Relaxed structures: Imma Zn2SnO4(001) [spinel (100)] on Pnma BaH2(001)

3 cells of Zn2SnO4(001) on 4 of BaH2(001), with [110] along [010]; the film is strained by +4.6% and −4.9% in the plane and +0.6% along its normal. The learned potential PET-MAD placed the film on the substrate, for up to three pairs of terminations. DFT then relaxed up to 6 Å on each side of the interface, with the rest of the substrate held and the rest of the film rigid, and the same atoms of each slab alone.

The interface (40 Ba, 80 H, 144 O, 36 Sn and 72 Zn atoms), relaxed in r2SCAN+rVV10:
372
Lattice="-8.2546 0 0 -4.1273 -13.4928 0 0 0 57.6" pbc="T T F"
H -7.209 -6.942 6.876
H -3.082 -6.942 6.876
H -7.209 -0.196 6.876
H -3.082 -0.196 6.876
Ba -9.281 -8.414 7.099
Ba -5.153 -8.414 7.099
Ba -5.153 -1.668 7.099
Ba -1.026 -1.668 7.099
H -9.284 -10.981 7.302
H -5.156 -10.981 7.302
H -9.284 -4.235 7.302
H -5.156 -4.235 7.302
H -7.22 -9.183 8.46
H -3.093 -9.183 8.46
H -7.22 -2.436 8.46
H -3.093 -2.436 8.46
Ba -11.348 -11.761 8.755
Ba -7.221 -11.761 8.755
Ba -7.221 -5.015 8.755
Ba -3.093 -5.015 8.755
H -9.29 -6.997 9.36
H -5.162 -6.997 9.36
H -5.162 -0.251 9.36
H -1.035 -0.251 9.36
H -9.289 -10.324 10.403
H -5.162 -10.324 10.403
H -9.289 -3.577 10.403
H -5.162 -3.577 10.403
Ba -7.222 -8.37 10.926
Ba -3.094 -8.37 10.926
Ba -7.222 -1.624 10.926
Ba -3.094 -1.624 10.926
H -11.351 -12.519 11.269
H -7.223 -12.519 11.269
H -7.223 -5.772 11.269
H -3.096 -5.772 11.269
H -9.287 -7.729 12.348
H -5.159 -7.729 12.348
H -5.159 -0.982 12.348
H -1.032 -0.982 12.348
Ba -9.287 -11.874 12.692
Ba -5.159 -11.874 12.692
Ba -9.287 -5.127 12.692
Ba -5.159 -5.127 12.692
H -7.223 -9.921 13.225
H -3.095 -9.921 13.225
H -7.223 -3.174 13.225
H -3.095 -3.174 13.225
H -11.35 -13.294 14.287
H -7.223 -13.294 14.287
H -7.223 -6.548 14.287
H -3.095 -6.548 14.287
Ba -9.287 -8.501 14.82
Ba -5.159 -8.501 14.82
Ba -5.159 -1.754 14.82
Ba -1.032 -1.754 14.82
H -9.287 -11.102 15.164
H -5.159 -11.102 15.164
H -9.287 -4.355 15.164
H -5.159 -4.355 15.164
H -7.223 -9.137 16.261
H -3.095 -9.137 16.261
H -7.223 -2.391 16.261
H -3.095 -2.391 16.261
Ba -11.35 -11.739 16.606
Ba -7.223 -11.739 16.606
Ba -7.223 -4.992 16.606
Ba -3.095 -4.992 16.606
H -9.287 -6.945 17.139
H -5.159 -6.945 17.139
H -5.159 -0.199 17.139
H -1.032 -0.199 17.139
H -9.287 -10.318 18.2
H -5.159 -10.318 18.2
H -9.287 -3.572 18.2
H -5.159 -3.572 18.2
Ba -7.223 -8.365 18.733
Ba -3.095 -8.365 18.733
Ba -7.223 -1.619 18.733
Ba -3.095 -1.619 18.733
H -11.35 -12.511 19.077
H -7.223 -12.511 19.077
H -7.223 -5.764 19.077
H -3.095 -5.764 19.077
H -9.307 -7.635 19.935
H -5.14 -7.708 20.023
H -5.194 -1.137 20.225
H -1.014 -1.041 20.191
Ba -5.191 -11.934 20.496
Ba -9.247 -11.967 20.565
Ba -9.265 -5.175 20.588
Ba -5.181 -5.189 20.563
H -7.235 -9.979 20.891
H -3.107 -10.022 21.034
H -7.301 -3.159 21.226
H -3.058 -3.229 21.315
H -7.152 -6.853 21.522
H -3.162 -0.131 21.75
H -3.263 -6.791 21.905
H -11.333 -13.454 22.091
Ba -5.267 -8.617 22.342
Ba -9.236 -8.45 22.268
Ba -5.19 -1.891 22.685
Ba -1.128 -1.575 22.718
H -5.212 -11.073 22.988
H -9.203 -10.948 22.992
H -9.232 -5.965 23.17
H -5.259 -4.546 23.346
H -7.328 -8.461 23.856
Ba -11.297 -11.87 24.31
H -8.975 -13.329 24.428
H -7.333 -1.898 24.366
H -10.475 -8.761 24.475
H -1.313 -3.569 24.505
H -5.345 -13.22 24.646
H -4.91 -7.671 24.592
Ba -3.114 -5.769 24.676
H -3.212 -1.794 24.758
Ba -7.282 -5.802 25.023
Ba -7.405 -10.873 25.169
Zn -2.126 -2.755 25.698
Zn -4.207 -0.66 25.695
Zn -10.086 -8.604 26.029
Zn -7.386 -2.186 25.963
Zn -5.149 -8.01 26.156
Zn -5.231 -13.116 26.359
O -5.218 -10.892 26.487
O -9.503 -6.624 26.491
O -11.492 -12.868 26.623
O -3.179 -4.088 26.585
O -5.5 -1.737 26.62
O -6.969 -8.608 26.65
O -7.234 -13.037 26.812
O -9.633 -10.435 26.81
O -5.244 -6.147 26.829
O -7.079 -3.949 26.815
O -0.931 -1.695 26.789
O -3.491 -8.654 27.003
Zn -4.968 -3.582 27.018
Zn -3.427 -10.963 27.14
Zn -8.17 -7.507 27.601
Zn -2.13 -5.249 27.761
Zn -6.055 -9.833 27.922
Zn -6.401 -0.48 27.876
Sn -7.316 -13.062 28.833
Sn -9.335 -10.67 28.845
Sn -5.288 -6.248 28.826
Sn -7.327 -4.011 28.835
O -9.372 -3.897 28.844
Sn -1.179 -1.769 28.84
O -5.263 -13.163 28.888
O -9.366 -12.771 28.905
O -7.315 -10.934 28.91
O -9.325 -8.538 28.948
O -7.385 -6.168 28.888
O -5.259 -4.137 28.941
O -3.207 -1.643 28.89
Sn -3.16 -8.456 28.984
O -5.245 -8.363 29.032
O -3.206 -6.384 28.969
O -7.364 -1.897 28.95
O -11.417 -10.575 29.059
Zn -4.205 -2.835 30.139
Zn -4.284 -11.943 30.152
Zn -8.327 -7.325 30.326
O -7.371 -12.922 30.909
O -9.319 -10.793 30.907
O -5.26 -6.323 30.893
O -7.375 -3.944 30.891
O -1.11 -1.865 30.915
O -3.215 -8.356 31.004
Zn -9.38 -12.96 31.069
Zn -7.325 -10.812 31.097
Zn -5.246 -8.463 31.114
Zn -3.252 -6.197 31.094
Zn -9.38 -3.963 31.08
Zn -7.343 -1.772 31.066
O -11.394 -13.101 31.221
O -5.315 -10.657 31.219
O -7.263 -8.614 31.239
O -9.464 -6.105 31.236
O -3.152 -4.09 31.221
O -5.322 -1.647 31.22
Zn -10.421 -9.621 32.056
Zn -6.294 -5.124 32.056
Zn -2.167 -0.626 32.056
O -9.393 -13.128 33.246
O -7.322 -10.613 33.246
O -5.265 -8.63 33.246
O -3.195 -6.115 33.246
O -9.393 -4.133 33.246
O -7.322 -1.618 33.246
Sn -11.453 -12.995 33.256
O -5.259 -12.862 33.268
O -11.458 -10.88 33.262
Sn -5.263 -10.746 33.255
Sn -7.326 -8.498 33.256
O -9.386 -8.364 33.268
O -7.33 -6.382 33.262
Sn -9.39 -6.249 33.255
Sn -3.199 -4 33.256
O -5.259 -3.866 33.268
O -3.203 -1.884 33.262
Sn -5.263 -1.751 33.255
Zn -8.357 -11.871 34.456
Zn -4.23 -7.373 34.456
Zn -8.357 -2.876 34.456
O -11.498 -12.901 35.298
O -5.217 -10.84 35.298
O -7.37 -8.403 35.298
O -9.345 -6.343 35.298
O -3.243 -3.905 35.298
O -5.217 -1.845 35.298
Zn -5.262 -12.995 35.434
Zn -11.453 -10.745 35.434
Zn -9.389 -8.497 35.434
Zn -7.325 -6.248 35.434
Zn -5.262 -3.999 35.434
Zn -3.198 -1.75 35.434
O -7.282 -13.091 35.57
O -9.433 -10.652 35.569
O -3.155 -8.593 35.57
O -5.306 -6.154 35.569
O -7.282 -4.096 35.57
O -1.179 -1.656 35.569
Zn -6.294 -9.621 36.412
Zn -2.167 -5.124 36.412
Zn -6.294 -0.626 36.412
O -5.266 -13.128 37.603
Sn -7.326 -12.995 37.612
O -9.386 -12.862 37.624
O -7.33 -10.88 37.619
Sn -9.39 -10.746 37.612
O -11.45 -10.613 37.603
O -9.393 -8.63 37.603
Sn -3.199 -8.498 37.612
O -5.259 -8.364 37.624
O -3.203 -6.382 37.619
Sn -5.263 -6.249 37.612
O -7.322 -6.115 37.603
O -5.266 -4.133 37.603
Sn -7.326 -4 37.612
O -9.386 -3.866 37.624
O -7.33 -1.884 37.619
Sn -1.135 -1.751 37.612
O -3.195 -1.618 37.603
Zn -4.23 -11.871 38.812
Zn -8.357 -7.373 38.812
Zn -4.23 -2.876 38.812
O -7.37 -12.901 39.654
O -9.345 -10.84 39.655
O -3.243 -8.403 39.654
O -5.217 -6.343 39.655
O -7.37 -3.905 39.654
O -1.09 -1.845 39.655
Zn -9.389 -12.995 39.791
Zn -7.325 -10.745 39.79
Zn -5.262 -8.497 39.791
Zn -3.198 -6.248 39.79
Zn -9.389 -3.999 39.791
Zn -7.325 -1.75 39.79
O -11.409 -13.091 39.926
O -5.306 -10.652 39.925
O -7.282 -8.593 39.926
O -9.433 -6.154 39.925
O -3.155 -4.096 39.926
O -5.306 -1.656 39.925
Zn -10.421 -9.621 40.769
Zn -6.294 -5.124 40.769
Zn -2.167 -0.626 40.769
O -9.393 -13.128 41.959
Sn -11.453 -12.995 41.969
O -5.259 -12.862 41.981
O -11.458 -10.88 41.975
Sn -5.263 -10.746 41.968
O -7.322 -10.613 41.959
O -5.265 -8.63 41.959
Sn -7.326 -8.498 41.969
O -9.386 -8.364 41.981
O -7.33 -6.382 41.975
Sn -9.39 -6.249 41.968
O -3.195 -6.115 41.959
O -9.393 -4.133 41.959
Sn -3.199 -4 41.969
O -5.259 -3.866 41.981
O -3.203 -1.884 41.975
Sn -5.263 -1.751 41.968
O -7.322 -1.618 41.959
Zn -8.357 -11.871 43.169
Zn -4.23 -7.373 43.169
Zn -8.357 -2.876 43.169
O -11.498 -12.901 44.011
O -5.217 -10.84 44.011
O -7.37 -8.403 44.011
O -9.345 -6.343 44.011
O -3.243 -3.905 44.011
O -5.217 -1.845 44.011
Zn -5.262 -12.995 44.148
Zn -11.453 -10.745 44.147
Zn -9.389 -8.497 44.148
Zn -7.325 -6.248 44.147
Zn -5.262 -3.999 44.148
Zn -3.198 -1.75 44.147
O -7.282 -13.091 44.283
O -9.433 -10.652 44.282
O -3.155 -8.593 44.283
O -5.306 -6.154 44.282
O -7.282 -4.096 44.283
O -1.179 -1.656 44.282
Zn -6.294 -9.621 45.126
Zn -2.167 -5.124 45.126
Zn -6.294 -0.626 45.126
O -5.268 -13.141 46.281
Sn -7.325 -12.996 46.326
O -9.383 -12.853 46.334
O -7.332 -10.889 46.331
Sn -9.39 -10.748 46.326
O -11.447 -10.604 46.28
O -9.395 -8.643 46.281
Sn -3.197 -8.498 46.326
O -5.255 -8.356 46.334
O -3.204 -6.391 46.331
Sn -5.263 -6.251 46.326
O -7.319 -6.106 46.28
O -5.268 -4.146 46.281
Sn -7.325 -4.001 46.326
O -9.383 -3.858 46.334
O -7.332 -1.894 46.331
Sn -1.135 -1.753 46.326
O -3.192 -1.609 46.28
Zn -4.23 -11.873 47.435
Zn -8.357 -7.376 47.435
Zn -4.23 -2.878 47.435
O -7.348 -12.913 48.382
O -9.367 -10.832 48.383
O -3.221 -8.415 48.382
O -5.24 -6.334 48.383
O -7.348 -3.917 48.382
O -1.113 -1.837 48.383
O -11.405 -13.09 48.51
Zn -9.361 -12.982 48.511
Zn -7.354 -10.761 48.509
O -5.312 -10.656 48.507
O -7.277 -8.592 48.51
Zn -5.234 -8.484 48.511
Zn -3.227 -6.263 48.509
O -9.44 -6.158 48.507
O -3.15 -4.095 48.51
Zn -9.361 -3.986 48.511
Zn -7.354 -1.766 48.509
O -5.312 -1.661 48.507
Zn -10.422 -9.624 49.584
Zn -6.295 -5.126 49.584
Zn -2.167 -0.629 49.584
Sn -11.449 -12.984 50.519
Sn -5.265 -10.761 50.517
Sn -7.321 -8.487 50.519
Sn -9.393 -6.264 50.517
Sn -3.194 -3.989 50.519
Sn -5.265 -1.766 50.517
O -9.442 -13.213 50.671
O -5.21 -12.815 50.744
O -11.503 -10.931 50.742
O -7.271 -10.531 50.674
O -5.315 -8.716 50.671
O -9.338 -8.317 50.744
O -7.376 -6.433 50.742
O -3.144 -6.033 50.674
O -9.442 -4.218 50.671
O -5.21 -3.82 50.744
O -3.248 -1.936 50.742
O -7.271 -1.536 50.674

The strained slab of Imma Zn2SnO4(001) [spinel (100)] alone (144 O, 36 Sn and 72 Zn atoms), relaxed in r2SCAN+rVV10:
252
Lattice="-8.2546 0 0 -4.1273 -13.4928 0 0 0 38.4" pbc="T T F"
O -4.849 -11.534 7.008
O -6.891 -9.265 6.981
O -8.976 -7.037 7.004
O -2.766 -4.771 6.984
O -4.85 -2.54 7.004
O -6.894 -0.272 6.986
Zn -4.579 -13.358 7.382
Zn -3.346 -10.53 7.409
Zn -8.705 -8.861 7.376
Zn -7.476 -6.032 7.408
Zn -4.578 -4.364 7.377
Zn -3.349 -1.535 7.41
Zn -9.533 -12.776 7.473
Zn -6.607 -11.05 7.548
Zn -5.404 -8.274 7.468
Zn -2.482 -6.558 7.543
Zn -1.28 -3.779 7.472
Zn -6.612 -2.062 7.539
O -7.565 -12.996 7.569
O -9.633 -10.695 7.558
O -3.438 -8.498 7.567
O -5.507 -6.197 7.557
O -7.567 -3.999 7.567
O -1.38 -1.7 7.559
O -7.356 -10.956 9.538
O -3.231 -6.46 9.538
O -7.358 -1.961 9.539
O -5.283 -13.152 9.552
O -9.42 -12.783 9.63
O -3.241 -10.596 9.615
O -9.41 -8.654 9.551
O -5.293 -8.286 9.628
O -7.369 -6.098 9.614
O -5.283 -4.157 9.551
O -1.165 -3.789 9.63
O -3.242 -1.601 9.616
Sn -7.364 -13.018 9.663
Sn -9.416 -10.725 9.66
Sn -3.237 -8.521 9.662
Sn -5.29 -6.229 9.66
Sn -7.364 -4.022 9.663
Sn -1.163 -1.732 9.661
Zn -4.27 -11.88 10.796
Zn -8.398 -7.382 10.795
Zn -4.271 -2.885 10.796
O -7.393 -12.892 11.685
O -9.346 -10.817 11.684
O -3.268 -8.395 11.684
O -5.22 -6.321 11.683
O -7.394 -3.898 11.685
O -1.092 -1.823 11.685
Zn -9.431 -12.992 11.777
Zn -7.33 -10.732 11.774
Zn -5.304 -8.495 11.776
Zn -3.204 -6.235 11.774
Zn -9.431 -3.998 11.777
Zn -7.331 -1.737 11.773
O -11.441 -13.082 11.925
O -5.33 -10.648 11.921
O -7.314 -8.584 11.925
O -9.458 -6.151 11.922
O -3.187 -4.087 11.925
O -5.331 -1.653 11.922
Zn -10.445 -9.615 12.768
Zn -6.318 -5.117 12.768
Zn -2.191 -0.62 12.768
O -9.417 -13.121 13.958
Sn -11.477 -12.989 13.967
O -5.282 -12.855 13.98
O -11.482 -10.873 13.974
Sn -5.287 -10.74 13.967
O -7.346 -10.606 13.958
O -5.289 -8.624 13.958
Sn -7.35 -8.491 13.967
O -9.41 -8.357 13.98
O -7.354 -6.375 13.974
Sn -9.414 -6.242 13.967
O -3.219 -6.109 13.958
O -9.417 -4.126 13.958
Sn -3.223 -3.993 13.967
O -5.282 -3.86 13.98
O -3.227 -1.878 13.974
Sn -5.287 -1.745 13.967
O -7.346 -1.611 13.958
Zn -8.381 -11.864 15.168
Zn -4.254 -7.367 15.168
Zn -8.381 -2.869 15.168
O -11.522 -12.894 16.009
O -5.241 -10.834 16.01
O -7.394 -8.396 16.009
O -9.368 -6.336 16.01
O -3.267 -3.899 16.009
O -5.241 -1.838 16.01
Zn -5.286 -12.988 16.146
Zn -11.476 -10.739 16.145
Zn -9.413 -8.49 16.146
Zn -7.349 -6.241 16.145
Zn -5.286 -3.993 16.146
Zn -3.222 -1.743 16.145
O -7.306 -13.084 16.281
O -9.457 -10.645 16.28
O -3.178 -8.587 16.281
O -5.33 -6.147 16.28
O -7.306 -4.089 16.281
O -1.203 -1.65 16.28
Zn -6.318 -9.615 17.124
Zn -2.191 -5.117 17.124
Zn -6.318 -0.62 17.124
O -5.289 -13.121 18.314
Sn -7.35 -12.989 18.324
O -9.41 -12.855 18.336
O -7.354 -10.873 18.331
Sn -9.414 -10.74 18.323
O -11.474 -10.606 18.314
O -9.417 -8.624 18.314
Sn -3.223 -8.491 18.324
O -5.282 -8.357 18.336
O -3.227 -6.375 18.331
Sn -5.287 -6.242 18.323
O -7.346 -6.109 18.314
O -5.289 -4.126 18.314
Sn -7.35 -3.993 18.324
O -9.41 -3.86 18.336
O -7.354 -1.878 18.331
Sn -1.159 -1.745 18.323
O -3.219 -1.611 18.314
Zn -4.254 -11.864 19.524
Zn -8.381 -7.367 19.524
Zn -4.254 -2.869 19.524
O -7.394 -12.894 20.366
O -9.368 -10.834 20.367
O -3.267 -8.396 20.366
O -5.241 -6.336 20.367
O -7.394 -3.899 20.366
O -1.114 -1.838 20.367
Zn -9.413 -12.988 20.503
Zn -7.349 -10.739 20.502
Zn -5.286 -8.49 20.503
Zn -3.222 -6.241 20.502
Zn -9.413 -3.993 20.503
Zn -7.349 -1.743 20.502
O -11.433 -13.084 20.638
O -5.33 -10.645 20.637
O -7.306 -8.587 20.638
O -9.457 -6.147 20.637
O -3.178 -4.089 20.638
O -5.33 -1.65 20.637
Zn -10.445 -9.615 21.481
Zn -6.318 -5.117 21.481
Zn -2.191 -0.62 21.481
O -9.417 -13.121 22.671
Sn -11.477 -12.989 22.68
O -5.282 -12.855 22.693
O -11.482 -10.873 22.687
Sn -5.287 -10.74 22.68
O -7.346 -10.606 22.671
O -5.289 -8.624 22.671
Sn -7.35 -8.491 22.68
O -9.41 -8.357 22.693
O -7.354 -6.375 22.687
Sn -9.414 -6.242 22.68
O -3.219 -6.109 22.671
O -9.417 -4.126 22.671
Sn -3.223 -3.993 22.68
O -5.282 -3.86 22.693
O -3.227 -1.878 22.687
Sn -5.287 -1.745 22.68
O -7.346 -1.611 22.671
Zn -8.381 -11.864 23.881
Zn -4.254 -7.367 23.881
Zn -8.381 -2.869 23.881
O -11.522 -12.894 24.723
O -5.241 -10.834 24.723
O -7.394 -8.396 24.723
O -9.368 -6.336 24.723
O -3.267 -3.899 24.723
O -5.241 -1.838 24.723
Zn -5.286 -12.988 24.859
Zn -11.476 -10.739 24.859
Zn -9.413 -8.49 24.859
Zn -7.349 -6.241 24.859
Zn -5.286 -3.993 24.859
Zn -3.222 -1.743 24.859
O -7.306 -13.084 24.994
O -9.457 -10.645 24.994
O -3.178 -8.587 24.994
O -5.33 -6.147 24.994
O -7.306 -4.089 24.994
O -1.203 -1.65 24.994
Zn -6.318 -9.615 25.837
Zn -2.191 -5.117 25.837
Zn -6.318 -0.62 25.837
O -5.292 -13.134 26.993
Sn -7.348 -12.989 27.038
O -9.406 -12.847 27.046
O -7.356 -10.882 27.043
Sn -9.414 -10.742 27.038
O -11.47 -10.597 26.992
O -9.419 -8.637 26.993
Sn -3.221 -8.492 27.038
O -5.279 -8.349 27.046
O -3.228 -6.385 27.043
Sn -5.286 -6.244 27.038
O -7.343 -6.1 26.992
O -5.292 -4.139 26.993
Sn -7.348 -3.994 27.038
O -9.406 -3.852 27.046
O -7.356 -1.887 27.043
Sn -1.159 -1.746 27.038
O -3.216 -1.602 26.992
Zn -4.254 -11.867 28.147
Zn -8.381 -7.369 28.147
Zn -4.254 -2.872 28.147
O -7.372 -12.906 29.093
O -9.391 -10.825 29.094
O -3.245 -8.408 29.093
O -5.264 -6.328 29.094
O -7.372 -3.911 29.093
O -1.137 -1.83 29.094
O -11.428 -13.083 29.221
Zn -9.385 -12.975 29.222
Zn -7.378 -10.754 29.221
O -5.336 -10.649 29.218
O -7.301 -8.586 29.221
Zn -5.258 -8.477 29.222
Zn -3.251 -6.257 29.221
O -9.464 -6.152 29.218
O -3.174 -4.088 29.221
Zn -9.385 -3.98 29.222
Zn -7.378 -1.759 29.221
O -5.336 -1.654 29.218
Zn -10.446 -9.617 30.295
Zn -6.318 -5.12 30.295
Zn -2.191 -0.622 30.295
Sn -11.473 -12.978 31.23
Sn -5.289 -10.755 31.228
Sn -7.345 -8.48 31.23
Sn -9.416 -6.257 31.228
Sn -3.218 -3.982 31.23
Sn -5.289 -1.76 31.228
O -9.466 -13.207 31.383
O -7.295 -10.524 31.385
O -5.339 -8.709 31.383
O -3.168 -6.027 31.385
O -9.466 -4.212 31.383
O -7.295 -1.529 31.385
O -5.234 -12.808 31.456
O -11.527 -10.924 31.453
O -9.361 -8.31 31.456
O -7.399 -6.427 31.453
O -5.234 -3.813 31.456
O -3.272 -1.929 31.453
